Relaxed surfaces of AcS (Fm-3m)

Miller indices refer to the conventional cell with roughly a = 6.1 Å. A slab's termination, or an adsorbate's site, needn't be the most stable one. Unless it was free, the lattice is the bulk crystal's, which may come from another functional.

A (100) slab (3 Ac and 3 S atoms), relaxed in RPBE:
6
Lattice="4.3389 0 0 0 4.3389 0 0 0 21.9362" pbc="T T F"
S 2.169 2.169 7.76
Ac 0 0 8.071
S 0 0 10.968
Ac 2.169 2.169 10.968
Ac 0 0 13.866
S 2.169 2.169 14.176

A (100) slab with O added as an adsorbate (6 Ac, 1 O and 6 S atoms), relaxed in RPBE with the first 8 atoms held:
13
Lattice="4.3389 4.3389 0 -4.3389 4.3389 0 0 0 21.9362" pbc="T T F"
S -2.169 2.169 6.51
S 2.169 2.169 6.51
Ac 0 0 6.821
Ac 0 4.339 6.821
S 0 0 9.718
Ac -2.169 2.169 9.718
Ac 2.169 2.169 9.718
S 0 4.339 9.718
S -1.843 6.508 12.652
S 1.844 6.508 12.652
Ac 0.001 0.327 13.046
Ac 0.001 4.012 13.046
O 0.001 2.169 14.338

A (100) slab (6 Ac and 6 S atoms), relaxed in RPBE with the first 8 atoms held:
12
Lattice="4.3389 4.3389 0 -4.3389 4.3389 0 0 0 21.9362" pbc="T T F"
S -2.169 2.169 6.51
S 2.169 2.169 6.51
Ac 0 0 6.821
Ac 0 4.339 6.821
S 0 0 9.718
Ac -2.169 2.169 9.718
Ac 2.169 2.169 9.718
S 0 4.339 9.718
Ac 0 0.001 12.619
Ac 0 4.338 12.619
S -2.168 6.508 12.924
S 2.168 6.508 12.924
